Relaxed structures from a DFT study of P on Si's site at the C core of the basal 90° Shockley partial in SiC (P63mc)

They can include metastable forms and reference structures, such as a clean host or a free molecule. Learned potentials proposed many of the starting structures, and made any amorphous part.

The defect in the dipole's cell (C448PSi447, charge -1), relaxed in r2SCAN:
896
Lattice="19.5527 -20.1928 -1.5565 17.7566 20.1928 1.5522 0 0 12.3107" pbc="T T T"
C 8.893 -5.499 -0.064
C 10.674 -3.041 -0.062
C 17.579 -17.967 -0.014
Si 19.371 -17.343 -0.008
C 19.457 -15.45 -0.011
Si 15.944 -14.798 -0.011
Si 21.246 -14.827 -0.012
C 15.975 -12.906 -0.011
C 21.29 -12.922 -0.013
Si 14.211 -12.279 -0.011
Si 19.518 -12.291 -0.012
Si 24.858 -12.311 -0.02
C 14.206 -10.402 -0.013
C 19.522 -10.397 -0.011
C 24.867 -10.398 -0.015
Si 12.432 -9.794 -0.013
Si 17.745 -9.768 -0.011
Si 23.085 -9.757 -0.013
Si 28.432 -9.761 -0.016
C 12.411 -7.917 -0.018
C 17.719 -7.874 -0.011
C 23.075 -7.845 -0.01
C 28.441 -7.832 -0.01
Si 8.884 -7.355 -0.034
Si 14.172 -7.285 -0.013
Si 19.49 -7.243 -0.009
Si 24.857 -7.199 -0.009
Si 30.233 -7.206 -0.017
C 14.127 -5.4 -0.012
C 19.435 -5.352 -0.008
C 24.829 -5.286 -0.004
C 30.26 -5.29 -0.021
Si 10.646 -4.901 -0.027
Si 5.408 -4.812 -0.021
Si 15.877 -4.749 -0.008
Si 21.202 -4.707 -0.009
Si 32.081 -4.69 -0.012
Si 26.619 -4.619 0.03
C 5.494 -2.926 -0.017
C 15.764 -2.859 -0.008
C 21.086 -2.812 -0.011
C 32.163 -2.785 -0.016
Si 3.789 -2.235 0.011
Si 13.992 -2.239 0.017
Si 19.267 -2.197 -0.006
Si 24.643 -2.116 0.012
Si 30.375 -2.109 -0.029
C 13.785 -0.363 0.026
C 19.053 -0.313 -0.003
C 36.012 -0.307 -0.006
C 26.565 -2.686 0.09
C 4.054 -0.347 0.071
Si 5.93 0.25 0.125
Si 11.999 0.228 0.081
Si 27.168 0.536 0.37
Si 9.405 0.211 1.205
C 8.089 -3.026 1.359
Si 25.077 0.532 1.404
C 8.962 2.093 1.41
C 20.231 -17.982 1.533
C 22.122 -15.467 1.529
C 16.808 -15.433 1.527
Si 23.923 -14.851 1.522
Si 18.588 -14.813 1.527
C 13.329 -12.883 1.528
C 18.629 -12.914 1.527
C 23.96 -12.939 1.521
Si 16.862 -12.285 1.527
Si 22.184 -12.297 1.525
C 11.55 -10.41 1.526
C 16.861 -10.398 1.527
C 22.192 -10.394 1.526
C 27.54 -10.409 1.522
Si 9.775 -9.809 1.524
Si 15.087 -9.778 1.527
Si 20.411 -9.763 1.528
Si 25.76 -9.755 1.524
C 9.765 -7.941 1.511
C 15.061 -7.892 1.524
C 20.39 -7.863 1.529
C 25.761 -7.832 1.529
Si 11.529 -7.325 1.525
Si 16.825 -7.258 1.528
Si 22.167 -7.227 1.529
Si 27.548 -7.188 1.534
C 6.26 -5.455 1.515
C 11.508 -5.455 1.525
C 16.77 -5.371 1.53
C 22.118 -5.331 1.531
C 27.556 -5.269 1.546
Si 8.031 -4.877 1.459
Si 13.245 -4.786 1.531
Si 18.527 -4.727 1.53
Si 23.893 -4.676 1.533
Si 29.383 -4.657 1.532
C 2.891 -2.873 1.542
C 13.17 -2.895 1.541
C 18.41 -2.835 1.531
C 23.776 -2.782 1.535
C 29.454 -2.76 1.533
Si 6.377 -2.354 1.525
Si 11.411 -2.297 1.535
Si 16.61 -2.215 1.539
Si 21.939 -2.175 1.532
Si 33.118 -2.174 1.527
C 21.689 -0.293 1.53
C 33.361 -0.284 1.501
Si 19.891 0.328 1.54
Si 35.162 0.336 1.523
Si 29.927 0.394 1.524
C 14.373 2.179 1.548
C 19.719 2.221 1.541
Si 5.177 2.798 1.542
Si 10.743 2.756 1.514
Si 16.148 2.823 1.544
Si 21.464 2.864 1.54
Si 31.859 2.891 1.542
C 5.25 4.698 1.536
C 10.688 4.658 1.527
C 16.065 4.713 1.542
C 21.395 4.75 1.545
C 31.923 4.779 1.543
Si 7.056 5.308 1.509
Si 12.467 5.316 1.538
Si 17.836 5.355 1.542
Si 28.428 5.455 1.548
C 7.084 7.23 1.526
C 12.447 7.226 1.54
C 17.799 7.25 1.543
C 23.119 7.283 1.547
C 28.428 7.322 1.543
Si 10.656 7.854 1.537
Si 16.013 7.869 1.542
Si 21.342 7.886 1.544
Si 26.653 7.913 1.548
C 10.658 9.772 1.541
C 16.007 9.764 1.543
C 21.33 9.765 1.542
C 26.645 9.776 1.539
Si 14.228 10.402 1.543
Si 19.558 10.396 1.543
Si 24.869 10.382 1.54
C 14.251 12.308 1.546
C 19.573 12.286 1.544
C 24.868 12.252 1.535
Si 16.039 12.929 1.546
Si 21.347 12.898 1.542
C 16.097 14.822 1.549
C 21.391 14.78 1.543
Si 17.891 15.449 1.549
Si 27.66 -2.094 1.607
C 11.156 -0.423 1.591
C 1.344 -0.319 1.55
C 16.389 -0.332 1.557
Si 3.15 0.305 1.569
Si 14.572 0.29 1.587
C 3.352 2.193 1.551
C 30.082 2.288 1.557
C 24.908 2.386 1.551
Si 26.661 2.989 1.602
C 26.665 4.846 1.573
Si 23.146 5.403 1.551
C 18.006 17.343 1.555
Si 16.257 17.994 1.552
C 28.154 -0.24 1.736
C 6.747 -0.522 1.76
C 8.279 -0.526 2.474
Si 8.812 -2.35 2.909
Si 8.882 -7.342 3.046
C 8.88 -5.479 3.021
C 10.578 -2.937 3.05
Si 24.683 -2.12 3.044
C 30.819 -0.25 3.014
C 24.406 -0.237 3.001
Si 22.551 0.359 3.049
Si 7.936 2.723 2.971
C 7.956 4.643 3.025
C 17.575 -17.967 3.065
Si 19.366 -17.344 3.067
C 19.455 -15.449 3.067
Si 15.953 -14.786 3.066
Si 21.244 -14.825 3.067
C 15.981 -12.898 3.067
C 21.289 -12.921 3.064
Si 14.213 -12.28 3.068
Si 19.517 -12.291 3.066
Si 24.859 -12.312 3.057
C 14.208 -10.403 3.066
C 19.522 -10.396 3.067
C 24.868 -10.399 3.063
Si 12.434 -9.796 3.064
Si 17.744 -9.769 3.067
Si 23.085 -9.757 3.065
Si 28.432 -9.76 3.063
C 12.416 -7.923 3.058
C 17.718 -7.875 3.067
C 23.075 -7.846 3.067
C 28.441 -7.831 3.073
Si 14.174 -7.285 3.063
Si 19.489 -7.243 3.068
Si 24.857 -7.2 3.068
Si 30.233 -7.206 3.074
C 14.132 -5.406 3.064
C 19.433 -5.353 3.07
C 24.831 -5.29 3.069
C 30.262 -5.29 3.083
Si 5.41 -4.818 3.065
Si 10.617 -4.832 3.051
Si 15.876 -4.746 3.07
Si 21.199 -4.709 3.069
Si 32.087 -4.698 3.074
Si 26.621 -4.621 3.075
C 5.504 -2.942 3.071
C 15.772 -2.855 3.077
C 21.079 -2.817 3.069
C 32.182 -2.804 3.078
C 26.572 -2.689 3.078
Si 3.788 -2.246 3.08
Si 13.987 -2.243 3.089
Si 19.263 -2.199 3.073
Si 30.412 -2.113 3.07
C 3.974 -0.353 3.11
C 13.699 -0.365 3.139
C 19.042 -0.316 3.072
C 36 -0.304 3.075
Si 5.762 0.245 3.146
Si 0.504 0.323 3.094
Si 17.244 0.312 3.085
Si 32.564 0.36 3.051
C 6.065 2.132 3.067
C 11.654 2.119 3.083
C 17.062 2.205 3.081
C 22.35 2.247 3.081
C 32.71 2.254 3.076
C 27.525 2.376 3.148
Si 2.484 2.828 3.092
Si 13.445 2.785 3.089
Si 18.82 2.843 3.078
Si 24.068 2.928 3.101
Si 34.488 2.869 3.077
Si 29.277 2.996 3.092
C 13.375 4.682 3.079
C 18.739 4.731 3.08
C 24.029 4.801 3.1
C 29.301 4.85 3.082
Si 9.758 5.277 3.063
Si 15.155 5.336 3.082
Si 20.499 5.373 3.082
Si 25.783 5.442 3.107
Si 31.074 5.433 3.082
C 9.763 7.207 3.074
C 15.124 7.239 3.081
C 20.464 7.262 3.082
C 25.771 7.311 3.091
Si 7.981 7.863 3.068
Si 13.334 7.861 3.081
Si 18.683 7.878 3.081
Si 23.995 7.902 3.086
Si 29.314 7.916 3.082
C 13.332 9.767 3.082
C 18.673 9.765 3.082
C 23.985 9.77 3.08
Si 11.552 10.419 3.081
Si 16.898 10.399 3.082
Si 22.212 10.39 3.081
C 11.568 12.342 3.084
C 16.919 12.296 3.084
C 22.219 12.27 3.08
Si 18.699 12.918 3.084
Si 23.991 12.868 3.074
Si 13.365 12.95 3.083
C 13.412 14.85 3.085
C 18.755 14.806 3.087
Si 20.539 15.427 3.085
Si 15.222 15.466 3.087
C 15.329 17.363 3.089
Si 18.911 17.98 3.095
Si 11.823 0.223 3.189
Si 27.876 0.562 3.443
Si 8.334 0.221 4.298
C 8.064 -3.005 4.498
Si 29.969 0.538 4.472
C 8.791 2.083 4.502
C 20.23 -17.98 4.607
Si 22.038 -17.358 4.611
C 22.122 -15.464 4.603
C 16.807 -15.436 4.606
Si 23.92 -14.852 4.596
Si 18.589 -14.812 4.607
C 13.326 -12.89 4.607
C 18.628 -12.914 4.606
C 23.96 -12.939 4.597
Si 16.863 -12.284 4.607
Si 22.184 -12.297 4.602
C 11.552 -10.41 4.603
C 16.861 -10.398 4.606
C 22.192 -10.395 4.604
C 27.539 -10.409 4.599
Si 9.775 -9.81 4.599
Si 15.087 -9.776 4.605
Si 20.411 -9.763 4.605
Si 25.761 -9.754 4.602
C 9.766 -7.945 4.584
C 15.061 -7.891 4.604
C 20.391 -7.861 4.607
C 25.76 -7.83 4.607
Si 11.528 -7.323 4.59
Si 16.824 -7.258 4.606
Si 22.169 -7.224 4.607
Si 27.543 -7.18 4.612
C 6.26 -5.462 4.598
C 11.507 -5.456 4.583
C 16.771 -5.372 4.609
C 22.124 -5.326 4.608
C 27.534 -5.245 4.624
Si 8.021 -4.867 4.557
Si 13.25 -4.797 4.604
Si 18.528 -4.727 4.609
Si 23.903 -4.67 4.606
Si 29.339 -4.606 4.609
C 2.897 -2.868 4.622
C 13.185 -2.918 4.614
C 18.412 -2.835 4.613
C 23.809 -2.767 4.599
C 29.338 -2.633 4.605
Si 11.422 -2.36 4.629
Si 6.379 -2.294 4.609
Si 16.615 -2.215 4.617
Si 21.949 -2.173 4.602
Si 33.128 -2.175 4.609
C 1.36 -0.32 4.641
C 16.403 -0.331 4.623
C 21.689 -0.294 4.58
C 33.36 -0.284 4.606
Si 14.596 0.29 4.638
Si 19.889 0.326 4.601
Si 35.16 0.337 4.618
Si 25.116 0.386 4.6
C 3.366 2.187 4.634
C 14.389 2.182 4.622
C 19.714 2.22 4.616
C 24.954 2.285 4.632
C 30.14 2.389 4.62
Si 10.674 2.689 4.595
Si 5.197 2.784 4.63
Si 16.155 2.826 4.62
Si 21.458 2.864 4.617
Si 31.893 2.934 4.618
C 10.655 4.621 4.609
C 5.258 4.688 4.615
C 16.07 4.715 4.619
C 21.391 4.751 4.621
C 26.663 4.833 4.649
C 31.942 4.808 4.619
Si 7.064 5.295 4.586
Si 12.45 5.298 4.616
Si 17.839 5.356 4.619
Si 23.14 5.415 4.627
Si 28.428 5.445 4.631
C 7.086 7.223 4.604
C 12.439 7.216 4.617
C 17.8 7.252 4.62
C 23.115 7.29 4.624
C 28.428 7.316 4.623
Si 10.655 7.854 4.614
Si 16.014 7.87 4.62
Si 21.34 7.889 4.622
Si 26.654 7.912 4.627
C 10.658 9.773 4.618
C 16.007 9.765 4.621
C 21.328 9.767 4.62
C 26.645 9.775 4.616
Si 14.229 10.404 4.62
Si 19.557 10.396 4.621
Si 24.869 10.383 4.617
C 14.251 12.311 4.622
C 19.572 12.286 4.622
C 24.868 12.255 4.612
Si 16.04 12.93 4.623
Si 21.346 12.898 4.62
C 16.096 14.823 4.625
C 21.391 14.778 4.621
Si 17.892 15.451 4.626
C 18.006 17.347 4.633
Si 16.253 17.995 4.63
Si 27.38 -2.065 4.673
C 6.593 -0.403 4.688
Si 3.177 0.3 4.666
Si 26.667 2.971 4.675
C 11.025 -0.535 4.835
C 26.891 -0.233 4.798
C 9.484 -0.551 5.513
Si 8.978 -2.378 5.972
C 17.579 -17.967 6.141
Si 19.371 -17.343 6.148
C 19.457 -15.45 6.145
Si 15.944 -14.798 6.145
Si 21.246 -14.827 6.143
C 15.975 -12.905 6.144
C 21.29 -12.922 6.142
Si 14.211 -12.278 6.144
Si 19.518 -12.291 6.143
Si 24.858 -12.311 6.135
C 14.206 -10.401 6.143
C 19.522 -10.396 6.144
C 24.866 -10.398 6.141
Si 12.432 -9.792 6.142
Si 17.745 -9.768 6.144
Si 23.085 -9.756 6.143
Si 28.432 -9.761 6.139
C 12.411 -7.915 6.137
C 17.719 -7.873 6.145
C 23.075 -7.845 6.145
C 28.441 -7.832 6.146
Si 8.883 -7.354 6.12
Si 14.172 -7.284 6.143
Si 19.49 -7.242 6.146
Si 24.857 -7.199 6.146
Si 30.233 -7.206 6.138
C 8.891 -5.503 6.094
C 14.13 -5.405 6.147
C 19.434 -5.352 6.148
C 30.26 -5.29 6.134
Si 10.644 -4.886 6.137
Si 5.41 -4.811 6.135
Si 15.877 -4.748 6.149
Si 21.201 -4.707 6.146
Si 32.081 -4.69 6.143
C 5.5 -2.926 6.14
C 21.085 -2.812 6.145
C 32.163 -2.785 6.139
Si 30.375 -2.109 6.126
C 24.23 -0.261 6.103
C 36.012 -0.307 6.149
C 30.641 -0.218 6.079
Si 22.486 0.35 6.129
Si 32.498 0.37 6.125
C 11.679 2.123 6.141
Si 7.943 2.724 6.091
C 7.958 4.646 6.125
Si 9.758 5.285 6.143
Si 7.981 7.863 6.146
C 24.829 -5.286 6.152
Si 26.619 -4.618 6.186
C 10.656 -3.053 6.159
C 15.776 -2.858 6.157
C 26.564 -2.686 6.246
Si 3.793 -2.236 6.167
Si 13.996 -2.248 6.155
Si 19.266 -2.198 6.151
Si 24.642 -2.116 6.167
C 13.784 -0.364 6.182
C 4.055 -0.347 6.227
C 19.053 -0.314 6.153
Si 11.992 0.235 6.221
Si 0.498 0.324 6.167
Si 17.241 0.31 6.165
C 6.097 2.141 6.183
C 17.06 2.203 6.162
C 22.341 2.246 6.151
C 32.698 2.254 6.155
C 27.513 2.353 6.226
Si 13.458 2.799 6.151
Si 18.819 2.84 6.158
Si 24.062 2.933 6.154
Si 29.269 2.945 6.175
Si 34.481 2.864 6.157
C 13.381 4.69 6.155
C 18.739 4.729 6.159
C 24.027 4.803 6.159
C 29.294 4.819 6.168
Si 15.158 5.339 6.156
Si 20.499 5.372 6.16
Si 25.783 5.441 6.181
Si 31.066 5.421 6.16
C 9.763 7.211 6.151
C 15.126 7.24 6.158
C 20.464 7.262 6.161
C 25.771 7.31 6.167
Si 13.335 7.86 6.155
Si 18.683 7.878 6.16
Si 23.995 7.902 6.163
Si 29.314 7.918 6.16
C 13.334 9.765 6.158
C 18.672 9.765 6.16
C 23.985 9.77 6.157
Si 11.554 10.414 6.158
Si 16.898 10.399 6.16
Si 22.211 10.389 6.158
C 11.574 12.331 6.162
C 16.919 12.297 6.162
C 22.219 12.269 6.158
Si 13.368 12.948 6.163
Si 18.7 12.918 6.161
Si 23.991 12.865 6.153
C 13.418 14.846 6.167
C 18.755 14.807 6.164
Si 20.54 15.43 6.163
Si 15.225 15.465 6.166
C 15.335 17.362 6.169
Si 18.915 17.98 6.175
Si 5.93 0.249 6.279
Si 27.168 0.536 6.525
Si 9.401 0.216 7.354
C 8.091 -3.025 7.53
Si 8.032 -4.876 7.613
Si 25.077 0.533 7.559
C 8.96 2.098 7.568
C 20.231 -17.982 7.688
C 22.122 -15.467 7.684
C 16.808 -15.433 7.682
Si 23.923 -14.851 7.677
Si 18.588 -14.813 7.682
C 13.329 -12.883 7.683
C 18.629 -12.914 7.682
C 23.96 -12.938 7.676
Si 16.862 -12.285 7.682
Si 22.184 -12.297 7.681
C 11.551 -10.411 7.681
C 16.861 -10.399 7.682
C 22.192 -10.394 7.682
C 27.54 -10.408 7.677
Si 9.775 -9.809 7.679
Si 15.087 -9.778 7.683
Si 20.411 -9.763 7.683
Si 25.76 -9.755 7.68
C 9.765 -7.942 7.667
C 15.061 -7.892 7.682
C 20.39 -7.863 7.684
C 25.761 -7.832 7.684
Si 11.53 -7.327 7.681
Si 16.825 -7.258 7.685
Si 22.167 -7.227 7.684
Si 27.548 -7.188 7.689
C 6.261 -5.455 7.672
C 11.51 -5.458 7.687
C 16.77 -5.371 7.688
C 22.118 -5.331 7.686
C 27.556 -5.269 7.701
Si 13.246 -4.785 7.683
Si 18.527 -4.727 7.688
Si 23.893 -4.676 7.688
Si 29.383 -4.657 7.687
C 2.891 -2.873 7.697
C 13.172 -2.895 7.697
C 18.41 -2.835 7.692
C 23.776 -2.782 7.691
C 29.454 -2.76 7.688
Si 6.378 -2.355 7.686
Si 11.412 -2.296 7.682
Si 16.61 -2.215 7.698
Si 21.939 -2.175 7.688
Si 33.118 -2.174 7.682
C 11.155 -0.423 7.745
C 1.345 -0.319 7.706
C 16.391 -0.332 7.714
C 21.689 -0.293 7.685
C 33.361 -0.284 7.656
Si 3.151 0.305 7.725
Si 14.575 0.291 7.733
Si 19.891 0.328 7.695
Si 35.162 0.336 7.678
Si 29.927 0.394 7.679
C 3.353 2.193 7.706
C 14.374 2.18 7.704
C 19.719 2.221 7.696
C 30.082 2.288 7.713
C 24.908 2.386 7.706
Si 5.177 2.797 7.697
Si 10.742 2.76 7.67
Si 16.148 2.824 7.7
Si 21.464 2.864 7.695
Si 31.859 2.891 7.698
C 5.251 4.698 7.691
C 10.688 4.66 7.685
C 16.066 4.714 7.697
C 21.395 4.75 7.7
C 26.665 4.846 7.728
C 31.923 4.779 7.698
Si 7.056 5.308 7.664
Si 12.467 5.317 7.692
Si 17.836 5.355 7.698
Si 23.146 5.403 7.706
Si 28.428 5.455 7.703
C 7.084 7.23 7.681
C 12.447 7.227 7.695
C 17.799 7.251 7.698
C 23.119 7.283 7.703
C 28.428 7.322 7.698
Si 10.656 7.855 7.692
Si 16.013 7.87 7.698
Si 21.342 7.886 7.7
Si 26.653 7.913 7.703
C 10.658 9.773 7.696
C 16.007 9.764 7.699
C 21.33 9.765 7.698
C 26.645 9.776 7.694
Si 14.228 10.402 7.699
Si 19.558 10.396 7.699
Si 24.868 10.382 7.695
C 14.251 12.308 7.701
C 19.573 12.286 7.7
C 24.867 12.25 7.69
Si 16.04 12.929 7.701
Si 21.348 12.899 7.697
C 16.097 14.822 7.704
C 21.392 14.78 7.699
Si 17.892 15.449 7.704
C 18.006 17.343 7.71
Si 16.257 17.994 7.707
Si 27.66 -2.094 7.762
Si 26.661 2.989 7.757
C 6.747 -0.521 7.917
C 28.154 -0.24 7.891
C 8.279 -0.518 8.63
Si 8.803 -2.338 9.074
Si 7.935 2.725 9.125
C 17.574 -17.967 9.221
Si 19.366 -17.344 9.223
C 19.455 -15.449 9.222
Si 15.953 -14.787 9.222
Si 21.244 -14.825 9.222
C 15.981 -12.899 9.222
C 21.289 -12.921 9.219
Si 14.214 -12.281 9.224
Si 19.517 -12.291 9.221
Si 24.859 -12.312 9.213
C 14.208 -10.405 9.222
C 19.522 -10.397 9.222
C 24.868 -10.399 9.219
Si 12.435 -9.799 9.219
Si 17.745 -9.769 9.222
Si 23.085 -9.757 9.221
Si 28.432 -9.76 9.219
C 12.418 -7.927 9.214
C 17.719 -7.875 9.223
C 23.075 -7.846 9.223
C 28.441 -7.831 9.228
Si 8.883 -7.343 9.201
Si 14.174 -7.286 9.22
Si 19.49 -7.244 9.223
Si 24.858 -7.2 9.224
Si 30.233 -7.206 9.23
C 8.883 -5.476 9.177
C 14.13 -5.401 9.223
C 19.434 -5.354 9.226
C 24.831 -5.29 9.224
C 30.262 -5.29 9.239
Si 5.408 -4.818 9.22
Si 10.623 -4.847 9.211
Si 15.877 -4.747 9.228
Si 21.2 -4.709 9.225
Si 32.087 -4.698 9.229
Si 26.621 -4.621 9.23
C 5.498 -2.942 9.228
C 15.761 -2.855 9.242
C 21.08 -2.817 9.226
C 32.182 -2.804 9.233
C 26.572 -2.689 9.233
Si 3.784 -2.246 9.236
Si 13.982 -2.232 9.228
Si 19.265 -2.199 9.23
Si 24.683 -2.12 9.199
Si 30.412 -2.113 9.225
C 19.043 -0.315 9.228
C 30.819 -0.25 9.169
C 36 -0.304 9.23
C 24.407 -0.237 9.156
Si 0.504 0.323 9.249
Si 17.246 0.313 9.24
Si 22.551 0.359 9.204
Si 32.564 0.36 9.206
C 6.065 2.132 9.223
C 11.653 2.112 9.245
C 17.063 2.206 9.236
C 22.35 2.247 9.236
C 32.71 2.254 9.231
Si 2.484 2.828 9.247
Si 13.447 2.785 9.245
Si 18.82 2.844 9.233
Si 34.488 2.869 9.232
Si 29.277 2.996 9.247
C 7.956 4.644 9.182
C 13.374 4.681 9.235
C 18.739 4.731 9.236
C 29.301 4.85 9.238
Si 9.757 5.279 9.219
Si 15.155 5.336 9.237
Si 20.499 5.373 9.237
Si 31.074 5.433 9.237
C 9.763 7.208 9.23
C 15.123 7.238 9.237
C 20.464 7.262 9.238
C 25.771 7.311 9.246
Si 7.981 7.863 9.224
Si 13.334 7.861 9.236
Si 18.683 7.878 9.237
Si 23.995 7.902 9.241
Si 29.314 7.916 9.237
C 13.332 9.767 9.238
C 18.673 9.765 9.237
C 23.985 9.77 9.235
Si 11.552 10.419 9.236
Si 16.898 10.399 9.238
Si 22.212 10.39 9.236
C 11.568 12.342 9.24
C 16.919 12.296 9.239
C 22.219 12.27 9.236
Si 18.699 12.918 9.239
Si 23.991 12.868 9.228
Si 13.365 12.951 9.239
C 13.412 14.85 9.24
C 18.755 14.806 9.242
Si 20.539 15.428 9.24
Si 15.222 15.466 9.242
C 15.329 17.363 9.244
Si 18.911 17.98 9.249
C 10.605 -2.919 9.267
C 3.974 -0.352 9.267
C 13.705 -0.362 9.292
Si 5.761 0.246 9.302
Si 11.845 0.223 9.318
C 27.525 2.376 9.303
Si 24.068 2.928 9.256
C 24.03 4.801 9.256
Si 25.783 5.442 9.262
Si 27.876 0.562 9.598
Si 8.335 0.223 10.449
Si 29.969 0.537 10.627
C 9.766 -7.946 10.74
Si 11.529 -7.336 10.745
C 11.508 -5.466 10.738
Si 8.017 -4.868 10.711
C 8.056 -3.007 10.651
C 21.69 -0.293 10.735
C 8.79 2.082 10.658
Si 10.67 2.689 10.749
Si 7.063 5.295 10.742
C 20.23 -17.98 10.762
Si 22.037 -17.358 10.767
C 22.121 -15.464 10.759
C 16.807 -15.436 10.761
Si 23.92 -14.852 10.752
Si 18.589 -14.812 10.762
C 13.326 -12.891 10.762
C 18.629 -12.914 10.761
C 23.96 -12.939 10.752
Si 16.863 -12.284 10.762
Si 22.184 -12.297 10.757
C 11.551 -10.41 10.759
C 16.861 -10.398 10.762
C 22.192 -10.395 10.759
C 27.539 -10.409 10.754
Si 9.774 -9.812 10.754
Si 15.088 -9.777 10.76
Si 20.411 -9.763 10.761
Si 25.761 -9.754 10.758
C 15.061 -7.891 10.759
C 20.392 -7.861 10.762
C 25.76 -7.83 10.762
Si 16.826 -7.259 10.761
Si 22.17 -7.224 10.762
Si 27.543 -7.18 10.767
C 6.259 -5.463 10.753
C 16.771 -5.372 10.764
C 22.124 -5.326 10.763
C 27.534 -5.245 10.78
Si 13.242 -4.811 10.758
Si 18.529 -4.727 10.765
Si 23.903 -4.67 10.762
Si 29.339 -4.606 10.764
C 2.893 -2.868 10.777
C 13.124 -2.894 10.768
C 18.411 -2.835 10.768
C 23.81 -2.767 10.754
C 29.338 -2.633 10.76
P 11.414 -2.365 10.788
Si 6.37 -2.294 10.764
Si 16.615 -2.213 10.772
Si 21.951 -2.173 10.758
Si 33.128 -2.175 10.764
Si 27.381 -2.066 10.828
C 6.596 -0.403 10.846
C 1.36 -0.32 10.796
C 16.404 -0.33 10.779
C 33.36 -0.284 10.762
Si 3.176 0.3 10.821
Si 14.601 0.293 10.793
Si 19.889 0.327 10.757
Si 35.16 0.337 10.773
Si 25.116 0.386 10.755
C 3.365 2.188 10.79
C 14.391 2.181 10.777
C 19.714 2.22 10.771
C 24.954 2.285 10.787
C 30.14 2.389 10.776
Si 5.196 2.784 10.786
Si 16.157 2.827 10.776
Si 21.458 2.864 10.772
Si 31.893 2.934 10.773
Si 26.667 2.971 10.83
C 10.655 4.62 10.765
C 5.257 4.688 10.77
C 16.07 4.715 10.774
C 21.392 4.751 10.776
C 26.663 4.833 10.804
C 31.942 4.807 10.774
Si 12.45 5.297 10.771
Si 17.839 5.357 10.774
Si 23.14 5.415 10.782
Si 28.428 5.445 10.786
C 7.086 7.223 10.759
C 12.439 7.215 10.772
C 17.8 7.252 10.776
C 23.115 7.29 10.78
C 28.428 7.315 10.779
Si 10.655 7.855 10.769
Si 16.014 7.87 10.775
Si 21.34 7.889 10.777
Si 26.654 7.912 10.782
C 10.658 9.773 10.773
C 16.007 9.765 10.776
C 21.328 9.767 10.775
C 26.645 9.774 10.771
Si 14.229 10.404 10.776
Si 19.557 10.396 10.776
Si 24.87 10.383 10.772
C 14.251 12.311 10.778
C 19.572 12.285 10.777
C 24.869 12.256 10.767
Si 16.04 12.93 10.778
Si 21.346 12.897 10.775
C 16.096 14.823 10.78
C 21.39 14.778 10.777
Si 17.891 15.451 10.781
C 18.005 17.347 10.788
Si 16.253 17.995 10.785
C 11.036 -0.59 10.992
C 26.891 -0.233 10.953
C 9.494 -0.568 11.655
Si 8.96 -2.378 12.119
C 30.641 -0.218 12.234
Si 7.942 2.722 12.247
C 24.231 -0.261 12.259
Si 0.498 0.324 12.322
Si 17.241 0.312 12.321
Si 22.486 0.35 12.284
Si 32.498 0.37 12.28
C 6.096 2.14 12.338
C 11.676 2.108 12.287
C 17.061 2.204 12.317
C 22.341 2.246 12.307
C 32.698 2.254 12.31
Si 13.459 2.795 12.305
Si 18.82 2.84 12.314
Si 24.063 2.933 12.309
Si 29.269 2.945 12.331
Si 34.482 2.864 12.312
C 7.958 4.645 12.28
C 13.379 4.686 12.31
C 18.739 4.729 12.314
C 24.027 4.803 12.314
C 29.294 4.819 12.324
Si 9.758 5.284 12.298
Si 15.157 5.337 12.311
Si 20.499 5.372 12.316
Si 25.783 5.441 12.336
Si 31.066 5.421 12.315
C 9.763 7.211 12.306
C 15.125 7.239 12.313
C 20.464 7.262 12.316
C 25.771 7.31 12.323
Si 7.981 7.863 12.301
Si 13.335 7.859 12.31
Si 18.683 7.877 12.315
Si 23.995 7.902 12.318
Si 29.314 7.917 12.315
C 13.334 9.765 12.313
C 18.672 9.765 12.315
C 23.985 9.77 12.312
Si 11.554 10.414 12.313
Si 16.898 10.399 12.315
Si 22.211 10.389 12.314
C 11.574 12.331 12.317
C 16.919 12.296 12.317
C 22.218 12.269 12.313
Si 13.368 12.948 12.319
Si 18.699 12.918 12.316
Si 23.991 12.864 12.308
C 13.418 14.846 12.322
C 18.755 14.807 12.319
Si 20.539 15.43 12.319
Si 15.224 15.465 12.321
C 15.335 17.362 12.324
Si 18.913 17.981 12.33
C 27.513 2.353 12.382
